Relaxed point defects in Ag4ZrSe4 (I-42m)

Each is one defect in a periodic cell, named by the atoms that it adds and removes. Nearby atoms may have rearranged, and its site needn't be the most stable one. Unless it was free, the lattice is the bulk crystal's, which may come from another functional.

Se in place of one Zr atom (Ag24Se25Zr5, charge -1, atomic moments summing to 0.7 μB), relaxed in r2SCAN+rVV10:
54
Lattice="3.1175 -9.3526 -5.9121 3.1175 9.3526 -5.9121 9.3526 -3.1175 5.9121" pbc="T T T"
Ag 6.292 0.068 -9.054
Se 4.589 -4.646 -7.391
Se 7.85 -1.567 -7.377
Se 4.67 1.625 -7.385
Ag 6.235 -3.115 -5.984
Zr 3.133 -3.171 -5.909
Zr 9.342 -3.061 -5.894
Ag 3.205 -0.026 -5.94
Ag 9.324 0.051 -5.903
Zr 3.168 3.111 -5.913
Ag 6.291 3.125 -5.935
Ag 3.206 -6.396 -5.835
Ag 12.477 -2.876 -5.739
Ag 3.29 6.258 -5.741
Se 7.862 -4.608 -4.484
Se 4.749 -7.777 -4.386
Se 4.617 -1.689 -4.423
Se 7.92 1.71 -4.367
Se 4.667 4.538 -4.369
Se 10.741 -1.561 -4.328
Se 13.981 -4.68 -4.237
Ag 6.25 0.001 -3.177
Ag 12.369 -6.361 -3.101
Ag 6.304 -6.257 -3.066
Ag 12.507 -0.01 -3.082
Ag 6.225 6.297 -3.07
Ag 9.17 -9.437 -2.867
Ag 3.102 -3.2 -2.808
Ag 9.318 -3.21 -2.773
Ag 3.061 3.082 -2.804
Ag 9.431 3.218 -2.739
Se 10.912 -10.766 -1.481
Se 4.828 -4.728 -1.458
Se 1.634 -1.529 -1.491
Se 7.747 -1.453 -1.511
Se 4.756 1.486 -1.549
Se 7.79 -7.693 -1.387
Se 11.001 -4.77 -1.442
Se 11.078 1.54 -1.435
Se 7.775 4.867 -1.425
Se 11.646 5.453 -0.639
Zr 6.181 -0.015 -0.062
Ag 6.257 3.14 -0.088
Ag 6.323 -3.101 0.003
Ag 2.993 0.094 -0.016
Ag 9.355 0.074 -0.032
Zr 6.3 -6.185 0.056
Ag 9.392 -6.21 0.111
Se 4.666 -1.523 1.342
Se 10.989 -1.506 1.387
Se 11.023 -7.795 1.462
Se 7.789 -4.674 1.526
Se 7.618 1.447 1.464
Ag 9.482 -2.922 2.99

Se in place of one Zr atom (Ag24Se25Zr5, charge +1, atomic moments summing to 0.8 μB), relaxed in r2SCAN+rVV10:
54
Lattice="3.1175 -9.3526 -5.9121 3.1175 9.3526 -5.9121 9.3526 -3.1175 5.9121" pbc="T T T"
Ag 6.284 0.052 -9.014
Se 4.611 -4.612 -7.386
Se 7.777 -1.602 -7.387
Se 4.634 1.582 -7.41
Ag 6.261 3.077 -5.957
Ag 3.261 -6.367 -5.877
Ag 9.39 -6.222 -5.904
Zr 3.133 -3.155 -5.901
Ag 6.215 -3.104 -5.873
Zr 9.295 -3.075 -5.908
Ag 12.354 -2.878 -5.881
Ag 3.159 -0.032 -5.919
Ag 9.264 0.026 -5.929
Zr 3.164 3.087 -5.926
Ag 3.312 6.159 -5.903
Se 4.721 -7.796 -4.365
Se 7.863 -4.609 -4.442
Se 13.975 -4.573 -4.359
Se 4.556 -1.673 -4.359
Se 10.716 -1.558 -4.377
Se 7.899 1.699 -4.375
Se 4.668 4.545 -4.415
Ag 12.448 -6.303 -3.138
Ag 6.246 -6.236 -3.109
Ag 6.282 -0.032 -3.15
Ag 12.486 -0.028 -3.102
Ag 6.188 6.293 -3.087
Ag 9.281 -9.477 -2.783
Ag 3 -3.151 -2.754
Ag 9.336 -3.169 -2.766
Ag 3.12 3.118 -2.78
Ag 9.419 3.21 -2.752
Se 11.038 -10.876 -1.467
Se 7.724 -7.732 -1.452
Se 11.011 -4.786 -1.476
Se 4.776 -4.736 -1.475
Se 7.739 -1.482 -1.451
Se 1.561 -1.405 -1.465
Se 4.805 1.497 -1.52
Se 11.027 1.489 -1.453
Se 7.71 4.826 -1.455
Se 11.511 5.309 -0.772
Ag 9.385 -6.293 0.013
Zr 6.256 -6.221 0.019
Ag 6.238 -3.108 0.023
Zr 6.214 -0.007 -0.02
Ag 9.362 0.035 0.027
Ag 3.036 0.165 -0.041
Se 11.034 -7.821 1.45
Se 4.653 -1.461 1.408
Se 7.784 -4.736 1.457
Se 11.035 -1.484 1.455
Se 7.666 1.43 1.533
Ag 9.418 -3.017 2.734

Ag in place of one Se atom (Ag25Se23Zr6, charge +1), loosely relaxed in r2SCAN+rVV10:
54
Lattice="3.1175 -9.3526 -5.9121 3.1175 9.3526 -5.9121 9.3526 -3.1175 5.9121" pbc="T T T"
Zr 6.242 0.015 -11.665
Ag 7.254 1.083 -9.031
Ag 5.282 -0.921 -8.084
Se 7.936 -1.521 -7.627
Se 4.661 1.713 -7.648
Se 4.673 -4.684 -7.301
Ag 6.232 -2.878 -6.101
Ag 3.32 6.255 -6.054
Zr 9.334 -3.049 -6.009
Ag 12.491 -2.89 -6.048
Ag 9.348 0.078 -6.016
Ag 6.258 3.125 -6.033
Zr 3.154 -3.149 -5.911
Ag 9.378 -6.176 -5.829
Ag 6.002 -8.5 -5.275
Ag 3.979 -6.449 -5.28
Se 13.984 -4.716 -4.648
Se 7.779 -4.457 -4.552
Se 4.586 -1.571 -4.456
Se 10.766 -1.588 -4.479
Se 7.884 1.692 -4.504
Se 4.581 4.513 -4.487
Ag 6.143 -6.35 -3.388
Ag 12.323 0.148 -3.254
Ag 6.314 6.081 -3.239
Ag 12.513 -6.32 -3.075
Ag 6.162 0.154 -3.09
Ag 2.986 2.979 -2.931
Ag 9.389 3.185 -2.889
Ag 9.394 -9.571 -2.761
Ag 9.298 -3.123 -2.832
Ag 2.954 -2.975 -2.778
Se 7.737 -7.644 -1.588
Se 4.771 -4.746 -1.631
Se 10.952 -4.855 -1.498
Se 7.606 -1.436 -1.5
Se 10.981 1.549 -1.49
Se 7.761 4.785 -1.462
Se 4.653 1.606 -1.361
Se 11.264 -10.749 -1.252
Se 1.697 -1.211 -1.255
Ag 12.609 -3.157 -0.285
Zr 6.262 -6.166 -0.085
Zr 12.473 -0.018 -0.122
Ag 6.056 -3.049 -0.009
Ag 9.319 0.006 -0.044
Zr 6.165 0.06 0.01
Ag 9.387 -6.358 0.131
Se 11.005 -1.613 1.25
Se 7.734 -4.653 1.407
Se 11.174 -7.844 1.498
Se 4.567 -1.326 1.46
Se 7.699 1.446 1.517
Ag 9.39 -3.067 2.932

Ag in place of one Se atom (Ag25Se23Zr6, charge +3), loosely relaxed in r2SCAN+rVV10:
54
Lattice="3.1175 -9.3526 -5.9121 3.1175 9.3526 -5.9121 9.3526 -3.1175 5.9121" pbc="T T T"
Se 7.974 -1.665 -7.578
Se 4.375 -4.842 -7.457
Ag 5.419 -0.896 -7.505
Se 4.685 1.668 -7.45
Ag 6.267 -3.371 -6.326
Zr 9.391 -3.177 -6.041
Ag 9.34 -0.078 -5.943
Zr 3.177 3.138 -5.894
Ag 3.173 -0.044 -5.774
Ag 6.245 3.14 -5.785
Zr 9.318 3.054 -5.811
Ag 12.476 -3.088 -5.546
Se 7.896 -4.928 -4.93
Se 4.807 -1.774 -4.59
Se 7.787 1.484 -4.48
Se 4.618 4.702 -4.438
Se 14.372 -4.392 -4.307
Se 10.606 -1.747 -4.298
Ag 6.463 6.19 -3.278
Ag 12.645 -6.171 -3.235
Ag 12.365 -0.096 -3.175
Ag 6.558 -0.481 -3.074
Ag 8.974 -3.457 -2.936
Ag 9.482 -9.068 -2.802
Ag 2.899 -5.708 -2.778
Ag 3.244 -2.89 -2.796
Ag 6.83 -5.448 -2.715
Ag 9.108 2.812 -2.668
Ag 3.327 3.218 -2.673
Se 4.993 1.298 -1.771
Se 11.154 -4.634 -1.605
Se 1.293 -1.465 -1.639
Se 10.8 -11.147 -1.549
Se 7.658 -7.675 -1.493
Se 8.007 4.931 -1.549
Se 11.002 1.442 -1.448
Se 4.825 -4.567 -1.311
Se 7.842 -1.776 -1.202
Ag 3.384 -0.423 -0.628
Ag 6.607 3.016 -0.51
Ag 9.231 -5.836 -0.379
Ag 11.696 -9.177 -0.259
Zr 12.492 -6.239 -0.09
Zr 6.366 -0.02 -0.03
Ag 12.39 3.162 0.028
Ag 9.447 -0.117 0.07
Ag 6.285 -3.082 0.596
Se 10.779 -7.483 1.436
Se 7.847 1.563 1.362
Se 4.699 -1.2 1.525
Se 11.175 -1.482 1.582
Se 7.718 -4.975 1.664
Ag 9.232 -2.982 2.516
Zr 9.351 -3.053 5.79

Ag in place of one Se atom (Ag25Se23Zr6, charge -1), relaxed in r2SCAN+rVV10:
54
Lattice="3.1175 -9.3526 -5.9121 3.1175 9.3526 -5.9121 9.3526 -3.1175 5.9121" pbc="T T T"
Ag 7.263 0.924 -9.38
Ag 5.319 -0.865 -8.787
Se 7.816 -1.535 -7.386
Se 4.693 1.601 -7.418
Se 4.701 -4.586 -7.342
Ag 12.403 -2.872 -6.273
Ag 3.368 6.15 -6.332
Zr 9.327 -3.08 -5.954
Ag 3.228 -0.054 -5.987
Ag 9.395 0.082 -6.014
Ag 6.297 3.202 -6.037
Zr 3.167 -3.162 -5.865
Ag 9.439 -6.182 -5.848
Zr 15.399 -3.32 -5.751
Ag 6.246 -3.002 -5.842
Ag 4.017 -6.472 -5.465
Se 10.834 -1.599 -4.517
Se 7.921 1.721 -4.501
Se 4.578 4.583 -4.53
Se 7.894 -4.54 -4.402
Se 4.556 -1.641 -4.324
Ag 6.061 -6.459 -3.516
Ag 12.562 -0.108 -3.189
Ag 6.083 6.328 -3.181
Ag 6.265 0.104 -3.128
Ag 12.623 -6.154 -3.048
Ag 3.066 3.071 -2.882
Ag 9.415 -3.062 -2.786
Ag 9.423 3.221 -2.836
Ag 9.431 -9.6 -2.743
Ag 2.864 -3.081 -2.685
Se 7.74 -7.635 -1.6
Se 4.855 -4.739 -1.629
Se 11.015 1.372 -1.649
Se 7.615 4.822 -1.627
Se 7.665 -1.457 -1.466
Se 4.79 1.598 -1.465
Se 10.993 -4.822 -1.442
Se 11.277 -10.691 -1.165
Se 1.776 -1.186 -1.188
Zr 6.31 -6.158 -0.069
Zr 12.469 -0.048 -0.076
Ag 6.111 -3.061 0.041
Ag 9.342 0.036 -0.028
Zr 6.201 0.059 0.016
Ag 9.404 -6.392 0.086
Ag 2.938 0.884 0.412
Se 10.547 4.284 0.693
Se 7.802 -4.665 1.432
Se 10.984 -1.558 1.374
Se 4.608 -1.327 1.449
Se 11.163 -7.88 1.477
Se 7.722 1.453 1.546
Ag 9.431 -3.003 3.037

Ag in place of one Se atom (Ag25Se23Zr6, charge -3), loosely relaxed in r2SCAN+rVV10:
54
Lattice="3.1175 -9.3526 -5.9121 3.1175 9.3526 -5.9121 9.3526 -3.1175 5.9121" pbc="T T T"
Ag 7.422 0.842 -9.381
Ag 5.105 -0.412 -9.078
Se 4.718 -4.402 -7.505
Se 7.714 -1.42 -7.223
Se 4.812 1.505 -7.049
Ag 12.42 -2.909 -6.459
Ag 3.556 6.16 -6.467
Zr 9.33 -3.001 -5.965
Zr 3.177 -3.207 -5.883
Zr 3.158 3.106 -5.903
Ag 9.33 0.123 -5.823
Ag 6.292 3.505 -5.83
Ag 6.236 -3.095 -5.735
Ag 3.12 -0.071 -5.695
Ag 4.16 -6.402 -5.322
Se 10.955 -1.59 -4.569
Se 7.996 -4.541 -4.402
Se 7.888 1.826 -4.352
Se 4.441 4.683 -4.404
Se 4.482 -1.796 -4.199
Ag 6.199 -6.516 -3.363
Ag 6.299 -0.062 -3.217
Ag 5.847 6.604 -3.213
Ag 12.634 -5.84 -3.122
Ag 12.831 -0.419 -3.051
Ag 9.288 -9.553 -2.829
Ag 9.533 -2.993 -2.811
Ag 2.552 -3.41 -2.553
Ag 9.454 3.238 -2.62
Ag 1.871 2.138 -1.903
Se 11.205 1.323 -1.77
Se 7.504 4.976 -1.796
Se 4.913 -4.751 -1.599
Se 4.867 1.603 -1.633
Se 11.184 -10.679 -1.409
Se 7.757 -7.665 -1.437
Se 7.735 -1.434 -1.437
Se 1.825 -1.149 -1.398
Se 10.957 -4.788 -1.347
Ag 9.354 0.294 -0.117
Ag 6.334 3.236 -0.135
Zr 12.396 6.216 -0.063
Zr 6.295 -6.157 0.026
Zr 6.194 0.123 -0.048
Ag 6.126 -3.037 0.064
Ag 9.418 -6.423 0.251
Ag 3.019 0.999 0.356
Se 10.663 4.37 0.578
Se 4.548 -1.276 1.332
Se 11.232 -8.096 1.364
Se 10.876 -1.39 1.379
Se 7.765 -4.673 1.52
Se 7.674 1.575 1.483
Ag 9.377 -3.062 2.844

Ag in place of one Se atom (Ag25Se23Zr6, charge +2, atomic moments summing to 0.5 μB), loosely relaxed in r2SCAN+rVV10:
54
Lattice="3.1175 -9.3526 -5.9121 3.1175 9.3526 -5.9121 9.3526 -3.1175 5.9121" pbc="T T T"
Ag 5.311 -0.952 -7.765
Se 7.914 -1.551 -7.584
Se 4.705 1.626 -7.428
Se 4.547 -4.825 -7.339
Ag 6.248 -3.145 -6.186
Zr 9.349 -3.104 -6.086
Zr 15.502 -3.071 -5.929
Ag 3.177 -0.081 -5.871
Ag 9.243 -0.016 -5.901
Zr 3.155 3.091 -5.932
Zr 9.354 3.1 -5.801
Ag 6.261 3.182 -5.837
Ag 3.09 -6.335 -5.717
Ag 12.422 -2.966 -5.727
Se 7.857 -4.846 -4.958
Se 4.656 -1.774 -4.467
Se 14.095 -4.518 -4.411
Se 7.807 1.61 -4.411
Se 4.568 4.615 -4.423
Se 10.58 -1.701 -4.338
Ag 6.28 6.265 -3.299
Ag 12.659 -6.389 -3.154
Ag 12.415 -0.17 -3.184
Ag 6.413 -0.299 -3.142
Ag 9.048 -3.492 -2.964
Ag 9.411 -9.196 -2.856
Ag 3.202 -6.024 -2.924
Ag 3.03 -3.058 -2.805
Ag 3.156 3.049 -2.804
Ag 6.865 -5.562 -2.725
Ag 9.251 2.96 -2.672
Se 4.961 1.433 -1.701
Se 11.139 -4.739 -1.63
Se 7.925 5.009 -1.643
Se 1.375 -1.417 -1.486
Se 11.054 1.434 -1.513
Se 10.922 -10.907 -1.413
Se 7.681 -7.7 -1.44
Se 7.814 -1.66 -1.378
Se 4.86 -4.568 -1.349
Ag 3.273 -0.106 -0.426
Ag 6.641 3.095 -0.424
Ag 9.305 -5.932 -0.265
Zr 12.476 -6.296 -0.06
Zr 6.332 0.003 -0.068
Ag 9.419 -0.054 -0.028
Ag 12.401 3.123 0.051
Ag 6.389 -3.063 0.398
Se 10.832 -7.644 1.416
Se 11.06 -1.557 1.439
Se 7.808 1.532 1.373
Se 4.72 -1.288 1.458
Se 7.774 -4.886 1.638
Ag 9.243 -2.953 2.777

Ag in place of one Se atom (Ag25Se23Zr6, charge -2, atomic moments summing to 0.5 μB), relaxed in r2SCAN+rVV10:
54
Lattice="3.1175 -9.3526 -5.9121 3.1175 9.3526 -5.9121 9.3526 -3.1175 5.9121" pbc="T T T"
Ag 7.39 0.873 -9.355
Ag 5.136 -0.496 -8.986
Se 4.716 -4.461 -7.462
Se 7.764 -1.475 -7.314
Se 4.704 1.555 -7.178
Ag 12.441 -2.901 -6.36
Ag 3.532 6.184 -6.378
Zr 9.346 -3.022 -5.97
Zr 3.174 -3.188 -5.887
Zr 15.495 -3.189 -5.873
Ag 9.356 0.102 -5.925
Zr 3.111 3.122 -5.892
Ag 6.27 3.388 -5.928
Ag 6.248 -3.056 -5.786
Ag 3.107 -0.049 -5.757
Ag 6.151 -8.386 -5.488
Ag 4.109 -6.407 -5.328
Se 10.916 -1.574 -4.551
Se 7.967 -4.525 -4.408
Se 7.889 1.778 -4.447
Se 4.502 4.638 -4.428
Se 4.514 -1.729 -4.263
Ag 6.175 -6.465 -3.4
Ag 6.293 0.005 -3.191
Ag 5.976 6.48 -3.213
Ag 12.62 -5.928 -3.08
Ag 12.68 -0.227 -3.078
Ag 9.394 -9.527 -2.829
Ag 9.496 -3.003 -2.808
Ag 9.418 3.216 -2.754
Ag 2.724 -3.256 -2.64
Ag 1.984 2.139 -1.925
Se 11.121 1.405 -1.682
Se 7.58 4.923 -1.729
Se 4.881 -4.733 -1.618
Se 4.835 1.622 -1.611
Se 7.762 -7.658 -1.508
Se 7.707 -1.434 -1.451
Se 10.952 -4.799 -1.367
Se 11.23 -10.664 -1.298
Se 1.825 -1.146 -1.33
Zr 6.196 0.124 -0.051
Ag 9.333 0.206 -0.078
Ag 6.306 3.223 -0.084
Zr 6.297 -6.158 -0.033
Ag 6.098 -3.027 0.047
Ag 9.417 -6.44 0.195
Se 10.655 4.348 0.65
Se 11.229 -8.022 1.417
Se 10.873 -1.434 1.404
Se 4.576 -1.247 1.379
Se 7.774 -4.669 1.464
Se 7.687 1.567 1.481
Ag 9.334 -3.082 2.941

Ag in place of one Zr atom (Ag25Se24Zr5, charge -3), relaxed in r2SCAN+rVV10:
54
Lattice="3.1175 -9.3526 -5.9121 3.1175 9.3526 -5.9121 9.3526 -3.1175 5.9121" pbc="T T T"
Ag 6.221 -0.005 -11.8
Ag 6.211 -0.033 -8.941
Se 7.913 -1.596 -7.384
Se 4.62 1.636 -7.364
Se 4.582 -4.714 -7.349
Ag 6.275 -3.165 -6.031
Ag 3.157 -6.464 -5.865
Zr 3.131 -3.2 -5.905
Zr 9.424 -3.081 -5.924
Ag 12.66 -3.105 -5.914
Ag 9.397 0.014 -5.891
Ag 6.233 3.136 -5.886
Se 7.934 -4.586 -4.474
Se 4.67 -1.674 -4.522
Se 10.889 -1.627 -4.428
Se 7.88 1.635 -4.415
Se 4.576 4.638 -4.448
Se 13.936 -4.743 -4.296
Se 4.754 -7.784 -4.249
Ag 6.336 -6.165 -3.055
Ag 6.208 -0.009 -3.137
Ag 12.491 0.008 -3.098
Ag 6.227 6.242 -3.126
Ag 12.394 -6.381 -3.049
Ag 9.249 -9.306 -2.889
Ag 3.087 3.128 -2.853
Ag 3.208 -3.174 -2.842
Ag 9.411 -3.107 -2.795
Ag 9.363 3.129 -2.772
Se 10.857 -10.827 -1.59
Se 1.585 -1.621 -1.615
Se 4.684 1.466 -1.553
Se 7.669 -1.517 -1.484
Se 11.001 1.505 -1.489
Se 7.767 4.813 -1.511
Se 7.792 -7.669 -1.372
Se 10.933 -4.816 -1.397
Se 4.794 -4.729 -1.407
Ag 6.214 3.138 -0.184
Ag 2.902 0.032 -0.059
Zr 6.138 -0.002 -0.054
Ag 9.323 0.012 -0.064
Ag 12.468 -3.132 -0.012
Zr 12.464 0.024 -0.009
Ag 12.444 3.299 0
Zr 6.267 -6.206 0.055
Ag 6.212 -3.097 0.105
Ag 9.376 -6.253 0.206
Se 10.952 -1.481 1.424
Se 4.637 -1.439 1.408
Se 7.635 1.515 1.363
Se 11.062 -7.818 1.491
Se 7.723 -4.703 1.548
Ag 9.373 -3.067 3.062

Ag in place of one Zr atom (Ag25Se24Zr5, charge -2, atomic moments summing to 0.8 μB), relaxed in r2SCAN+rVV10:
54
Lattice="3.1175 -9.3526 -5.9121 3.1175 9.3526 -5.9121 9.3526 -3.1175 5.9121" pbc="T T T"
Ag 6.264 0.006 -8.919
Se 4.596 -4.641 -7.384
Se 7.888 -1.614 -7.395
Se 4.619 1.634 -7.387
Ag 6.261 -3.14 -5.977
Ag 3.151 -6.361 -5.921
Zr 3.126 -3.16 -5.915
Zr 9.393 -3.094 -5.919
Ag 12.592 -3.087 -5.937
Ag 9.37 0.005 -5.904
Ag 6.233 3.118 -5.895
Zr 9.372 3.133 -5.871
Se 7.91 -4.583 -4.454
Se 4.635 -1.654 -4.485
Se 4.743 -7.77 -4.368
Se 10.865 -1.627 -4.436
Se 7.874 1.628 -4.417
Se 4.587 4.617 -4.441
Se 13.975 -4.671 -4.342
Ag 12.435 -6.307 -3.11
Ag 6.29 -6.201 -3.08
Ag 6.207 -0.004 -3.125
Ag 12.486 0.012 -3.111
Ag 6.23 6.225 -3.119
Ag 9.275 -9.352 -2.82
Ag 3.181 -3.162 -2.813
Ag 9.389 -3.105 -2.789
Ag 3.105 3.118 -2.818
Ag 9.36 3.121 -2.767
Se 10.908 -10.877 -1.568
Se 1.537 -1.642 -1.577
Se 7.681 -1.499 -1.467
Se 4.718 1.475 -1.502
Se 10.994 1.492 -1.478
Se 7.747 4.781 -1.483
Se 7.762 -7.685 -1.406
Se 10.955 -4.787 -1.436
Se 4.781 -4.749 -1.428
Ag 2.961 -0.03 -0.078
Ag 6.231 3.126 -0.087
Ag 12.472 -3.121 -0.018
Ag 0.009 -0.007 0.003
Zr 6.169 -0.004 -0.012
Ag 9.332 0.012 -0.027
Zr 12.471 0.014 -0.008
Ag 12.428 3.228 0.043
Ag 9.368 -6.238 0.127
Ag 6.211 -3.107 0.073
Se 4.663 -1.453 1.44
Se 10.97 -1.484 1.449
Se 7.661 1.485 1.44
Se 11.039 -7.778 1.464
Se 7.719 -4.722 1.53
Ag 9.395 -3.086 2.996

Zr in place of one Se atom (Ag24Se23Zr7, charge +2), loosely relaxed in r2SCAN+rVV10:
54
Lattice="3.1175 -9.3526 -5.9121 3.1175 9.3526 -5.9121 9.3526 -3.1175 5.9121" pbc="T T T"
Zr 6.228 -0.006 -11.318
Ag 7.471 0.394 -8.817
Se 7.777 -1.943 -7.584
Se 4.507 1.631 -7.63
Se 4.671 -4.494 -7.525
Ag 9.182 -0.106 -6.33
Zr 9.265 2.966 -6.115
Ag 6.13 3.069 -6.057
Zr 9.352 -3.216 -5.976
Ag 4.593 -6.541 -5.871
Ag 12.5 -3.083 -5.909
Ag 3.139 -0.058 -5.924
Ag 9.404 -6.299 -5.757
Ag 6.24 -3.193 -5.802
Se 7.731 1.476 -4.701
Se 10.72 -1.536 -4.629
Se 4.517 4.49 -4.51
Se 13.973 -4.712 -4.416
Se 4.543 -1.689 -4.417
Se 7.921 -4.608 -4.348
Ag 6.112 -6.628 -3.581
Zr 3.121 -6.402 -3.346
Ag 12.321 -6.275 -3.176
Ag 12.217 0.047 -3.21
Ag 6.332 5.91 -3.176
Ag 6.117 0.072 -3.06
Ag 9.107 2.984 -3.019
Ag 3.015 2.927 -2.854
Ag 9.393 -2.987 -2.831
Ag 2.787 -2.854 -2.779
Ag 9.598 -9.752 -2.659
Se 4.61 -4.874 -1.777
Se 7.665 -7.792 -1.709
Se 10.986 -4.774 -1.491
Se 7.548 -1.551 -1.51
Se 10.904 1.581 -1.532
Se 7.812 4.625 -1.402
Se 4.676 1.522 -1.336
Se 1.681 -1.236 -1.01
Se 11.271 -10.592 -0.751
Ag 9.231 -6.227 -0.268
Ag 9.245 0.019 -0.191
Zr 12.487 -6.294 -0.057
Zr 12.364 0.029 -0.123
Ag 12.435 3.16 -0.034
Ag 6.152 -3.135 0.115
Zr 6.148 -0.06 0.054
Ag 3.028 0.502 0.623
Se 10.871 -1.553 1.245
Se 7.568 -4.925 1.314
Se 10.871 -7.676 1.514
Se 4.691 -1.494 1.614
Se 7.708 1.296 1.551
Ag 10.145 -2.208 3.638

Zr in place of one Se atom (Ag24Se23Zr7, charge +4), loosely relaxed in r2SCAN+rVV10:
54
Lattice="3.1175 -9.3526 -5.9121 3.1175 9.3526 -5.9121 9.3526 -3.1175 5.9121" pbc="T T T"
Zr 6.271 -0.015 -11.67
Ag 7.808 0.362 -9.076
Se 7.886 -1.784 -7.504
Se 4.616 1.659 -7.531
Se 4.751 -4.475 -7.436
Ag 3.396 -6.327 -6.349
Ag 9.34 -0.073 -6.119
Zr 3.171 -3.113 -5.978
Zr 9.347 -3.203 -5.885
Ag 6.217 3.074 -5.874
Ag 6.258 -2.985 -5.782
Ag 3.16 6.276 -5.821
Ag 9.241 -6.279 -5.655
Ag 12.467 -3.429 -5.58
Se 10.784 -1.658 -4.452
Se 7.877 1.549 -4.543
Se 4.491 -1.616 -4.38
Se 4.612 4.544 -4.436
Se 7.756 -4.566 -4.306
Se 14.359 -4.545 -4.158
Ag 6.221 -6.749 -3.758
Ag 12.539 -6.276 -3.334
Zr 3.129 -6.407 -3.139
Ag 12.246 0.028 -3.134
Ag 6.172 0.065 -3.078
Ag 6.409 5.992 -3.068
Ag 9.249 3.101 -2.89
Ag 9.382 -9.601 -2.78
Ag 2.916 -3.048 -2.8
Ag 3.1 3.042 -2.839
Ag 9.311 -3.08 -2.749
Se 4.653 -4.893 -1.732
Se 7.7 -7.734 -1.623
Se 11.11 -4.755 -1.6
Se 7.63 -1.465 -1.473
Se 10.996 1.617 -1.453
Se 4.684 1.541 -1.399
Se 1.578 -1.355 -1.323
Se 7.756 4.568 -1.285
Se 10.923 -11.073 -1.241
Ag 9.271 -6.023 -0.376
Zr 6.238 -6.326 -0.088
Ag 9.283 0.107 -0.106
Zr 6.165 0.005 0.032
Zr 12.411 0.059 -0.014
Ag 12.215 -3.177 0.186
Ag 6.338 -3.035 0.213
Ag 2.987 0.445 0.292
Se 10.99 -7.852 1.44
Se 7.721 -4.83 1.403
Se 10.871 -1.403 1.432
Se 4.605 -1.47 1.472
Se 7.678 1.393 1.588
Ag 9.324 -3.124 2.916

Zr in place of one Se atom (Ag24Se23Zr7, charge -2), loosely relaxed in r2SCAN+rVV10:
54
Lattice="3.1175 -9.3526 -5.9121 3.1175 9.3526 -5.9121 9.3526 -3.1175 5.9121" pbc="T T T"
Zr 6.142 0.305 -11.602
Ag 7.646 0.117 -9.06
Se 4.741 -4.263 -7.87
Se 4.565 1.942 -7.763
Se 7.845 -1.556 -7.006
Ag 3.45 -0.062 -6.403
Ag 12.533 -3.364 -6.212
Ag 6.223 3.274 -6.175
Ag 4.203 -6.18 -6.1
Ag 6.306 -3.541 -5.871
Zr 3.198 -3.427 -5.9
Zr 9.41 -3.21 -5.828
Ag 5.923 -8.322 -5.597
Ag 9.539 -0.062 -5.394
Ag 3.235 6.415 -5.339
Se 4.622 -1.705 -4.609
Se 7.748 1.669 -4.534
Se 8.012 -4.827 -4.39
Se 4.603 4.35 -4.36
Se 11.026 -1.885 -4.292
Se 14.018 -4.343 -4.236
Zr 3.557 -6.548 -3.496
Ag 12.177 -6.057 -3.456
Ag 11.573 0.628 -3.374
Ag 6.433 -7.075 -3.238
Ag 6.271 -0.153 -3.203
Ag 2.559 -2.283 -3.081
Ag 5.79 6.517 -3.148
Ag 9.052 -9.723 -2.846
Ag 9.266 2.986 -2.82
Ag 9.42 -3.296 -2.703
Ag 2.551 2.679 -2.64
Se 4.939 -4.886 -1.772
Se 7.558 4.833 -1.723
Se 4.8 1.438 -1.599
Se 10.989 -10.952 -1.539
Se 7.725 -1.535 -1.485
Se 10.932 -4.977 -1.318
Se 7.951 -7.938 -1.164
Se 10.842 1.771 -1.076
Se 1.616 -1.232 -0.975
Ag 6.382 3.027 -0.177
Zr 6.27 -6.359 -0.087
Zr 6.116 -0.081 -0.052
Zr 12.426 0.022 -0.101
Ag 6.202 -3.162 -0.049
Ag 9.3 -0.105 0.157
Ag 9.358 -6.308 0.4
Se 11.075 -1.783 1.176
Se 4.501 -1.577 1.243
Se 7.587 -4.742 1.514
Se 7.55 1.308 1.555
Se 11.035 -7.728 1.873
Ag 9.466 -3.23 2.982

Zr in place of one Se atom (Ag24Se23Zr7, charge +3, atomic moments summing to 0.6 μB), relaxed in r2SCAN+rVV10:
54
Lattice="3.1175 -9.3526 -5.9121 3.1175 9.3526 -5.9121 9.3526 -3.1175 5.9121" pbc="T T T"
Zr 6.247 -0.045 -11.3
Ag 7.834 0.457 -8.894
Se 4.524 1.623 -7.681
Se 7.755 -1.894 -7.637
Se 4.68 -4.564 -7.4
Ag 9.158 -0.099 -6.291
Zr 9.256 2.974 -6.107
Ag 6.124 3.053 -6.071
Zr 9.314 -3.206 -6.009
Ag 4.576 -6.685 -5.872
Ag 6.225 -3.09 -5.817
Ag 12.486 -3.143 -5.829
Ag 9.4 -6.281 -5.729
Se 7.722 1.493 -4.684
Se 10.691 -1.562 -4.629
Se 4.515 4.479 -4.524
Se 7.852 -4.589 -4.378
Se 4.515 -1.64 -4.415
Se 14.014 -4.701 -4.31
Ag 6.166 -6.605 -3.605
Zr 3.044 -6.364 -3.373
Ag 12.183 0.036 -3.228
Ag 6.324 5.91 -3.189
Ag 12.399 -6.375 -3.146
Ag 6.101 0.091 -3.047
Ag 9.101 3.001 -3.012
Ag 3.018 2.925 -2.887
Ag 9.348 -3.008 -2.843
Ag 2.837 -2.871 -2.761
Ag 9.621 -9.72 -2.637
Se 4.598 -4.897 -1.811
Se 7.665 -7.796 -1.687
Se 11.011 -4.794 -1.549
Se 7.543 -1.538 -1.515
Se 10.902 1.586 -1.541
Se 7.795 4.63 -1.392
Se 4.662 1.544 -1.311
Se 1.621 -1.273 -1.04
Se 11.279 -10.623 -0.691
Ag 9.219 -6.16 -0.294
Ag 9.24 0.036 -0.207
Zr 12.365 0.024 -0.145
Zr 12.471 -6.267 -0.04
Ag 12.436 -3.174 -0.023
Ag 12.387 3.141 0.007
Ag 6.16 -3.127 0.104
Zr 6.159 -0.052 0.06
Ag 3.083 0.424 0.556
Se 10.857 -1.535 1.23
Se 7.559 -4.912 1.317
Se 10.828 -7.63 1.536
Se 4.712 -1.495 1.631
Se 7.714 1.307 1.555
Ag 10.136 -2.218 3.619
